Relaxed crystal structures

Cu2C (R-3m), relaxed in r2SCAN:
{"group": "R-3m", "cell": {"a": 2.471, "c": 39.822}, "sites": [["Cu", "6c", 0, 0, 0.1404], ["Cu", "6c", 0, 0, 0.2456], ["C", "6c", 0, 0, 0.3333]]}

Cu2C (P-3m1), relaxed in r2SCAN:
{"group": "P-3m1", "cell": {"a": 2.486, "c": 156.06}, "sites": [["C", "2d", "1/3", "2/3", 0], ["C", "2c", 0, 0, 0.0227], ["C", "2d", "1/3", "2/3", 0.0227], ["C", "2c", 0, 0, 0.0454], ["C", "2d", "2/3", "1/3", 0.0454], ["C", "2c", 0, 0, 0.0681], ["C", "2d", "1/3", "2/3", 0.0681], ["C", "2c", 0, 0, 0.0908], ["C", "2d", "2/3", "1/3", 0.0908], ["C", "2c", 0, 0, 0.1135], ["C", "2d", "1/3", "2/3", 0.1135], ["C", "2c", 0, 0, 0.1363], ["C", "2d", "2/3", "1/3", 0.1363], ["Cu", "2c", 0, 0, 0.159], ["Cu", "2d", "1/3", "2/3", 0.1723], ["Cu", "2d", "2/3", "1/3", 0.1856], ["Cu", "2c", 0, 0, 0.199], ["Cu", "2d", "1/3", "2/3", 0.2124], ["Cu", "2d", "2/3", "1/3", 0.2258], ["Cu", "2c", 0, 0, 0.2391], ["Cu", "2d", "1/3", "2/3", 0.2525], ["Cu", "2d", "2/3", "1/3", 0.2659], ["Cu", "2c", 0, 0, 0.2793], ["Cu", "2d", "1/3", "2/3", 0.2927], ["Cu", "2d", "2/3", "1/3", 0.306], ["Cu", "2c", 0, 0, 0.3194], ["Cu", "2d", "1/3", "2/3", 0.3328], ["Cu", "2d", "2/3", "1/3", 0.3462], ["Cu", "2c", 0, 0, 0.3595], ["Cu", "2d", "1/3", "2/3", 0.3729], ["Cu", "2d", "2/3", "1/3", 0.3863], ["Cu", "2c", 0, 0, 0.3997], ["Cu", "2d", "1/3", "2/3", 0.413], ["Cu", "2d", "2/3", "1/3", 0.4264], ["Cu", "2c", 0, 0, 0.4398], ["Cu", "2d", "1/3", "2/3", 0.4532], ["Cu", "2d", "2/3", "1/3", 0.4666], ["Cu", "2c", 0, 0, 0.4799], ["Cu", "2d", "1/3", "2/3", 0.4933]]}

Cu2C (P-3m1), relaxed in r2SCAN:
{"group": "P-3m1", "cell": {"a": 2.523, "c": 134.654}, "sites": [["C", "2d", "1/3", "2/3", 0.0019], ["C", "2d", "1/3", "2/3", 0.0134], ["C", "2c", 0, 0, 0.0172], ["C", "2c", 0, 0, 0.0286], ["C", "2d", "2/3", "1/3", 0.0324], ["C", "2d", "2/3", "1/3", 0.0439], ["C", "2d", "1/3", "2/3", 0.0477], ["C", "2d", "1/3", "2/3", 0.0592], ["C", "2c", 0, 0, 0.0629], ["C", "2c", 0, 0, 0.0744], ["C", "2d", "2/3", "1/3", 0.0782], ["C", "2d", "2/3", "1/3", 0.09], ["C", "2d", "1/3", "2/3", 0.0933], ["Cu", "2d", "1/3", "2/3", 0.1084], ["Cu", "2d", "2/3", "1/3", 0.1239], ["Cu", "2d", "1/3", "2/3", 0.1392], ["Cu", "2c", 0, 0, 0.1545], ["Cu", "2d", "2/3", "1/3", 0.1699], ["Cu", "2d", "1/3", "2/3", 0.1852], ["Cu", "2c", 0, 0, 0.2006], ["Cu", "2d", "2/3", "1/3", 0.2159], ["Cu", "2d", "1/3", "2/3", 0.2313], ["Cu", "2c", 0, 0, 0.2467], ["Cu", "2d", "2/3", "1/3", 0.262], ["Cu", "2d", "1/3", "2/3", 0.2774], ["Cu", "2c", 0, 0, 0.2927], ["Cu", "2d", "2/3", "1/3", 0.3081], ["Cu", "2d", "1/3", "2/3", 0.3234], ["Cu", "2c", 0, 0, 0.3388], ["Cu", "2d", "2/3", "1/3", 0.3541], ["Cu", "2d", "1/3", "2/3", 0.3695], ["Cu", "2c", 0, 0, 0.3848], ["Cu", "2d", "2/3", "1/3", 0.4002], ["Cu", "2d", "1/3", "2/3", 0.4155], ["Cu", "2c", 0, 0, 0.4309], ["Cu", "2d", "2/3", "1/3", 0.4463], ["Cu", "2d", "1/3", "2/3", 0.4616], ["Cu", "2c", 0, 0, 0.477], ["Cu", "2d", "2/3", "1/3", 0.4923]]}

Cu2C (Cmmm), relaxed in r2SCAN:
{"group": "Cmmm", "cell": {"a": 3.547, "b": 10.62, "c": 3.522}, "sites": [["C", "4i", 0, 0.0627, 0], ["Cu", "4i", 0, 0.3442, 0], ["Cu", "4j", 0, 0.1609, 0.5]]}

Cu2C (P21/m), relaxed in r2SCAN:
{"group": "P2_1/m", "cell": {"a": 4.879, "b": 2.51, "c": 5.909, "beta": 102.5}, "sites": [["C", "2e", 0.0081, 0.25, 0.0576], ["Cu", "2e", 0.3314, 0.25, 0.3504], ["Cu", "2e", 0.8274, 0.25, 0.3352]]}

Cu2C (Pnnm), relaxed in r2SCAN:
{"group": "Pnnm", "cell": {"a": 4.213, "b": 4.656, "c": 3.266}, "sites": [["C", "2a", 0, 0, 0], ["Cu", "4g", 0.3443, 0.2809, 0]]}
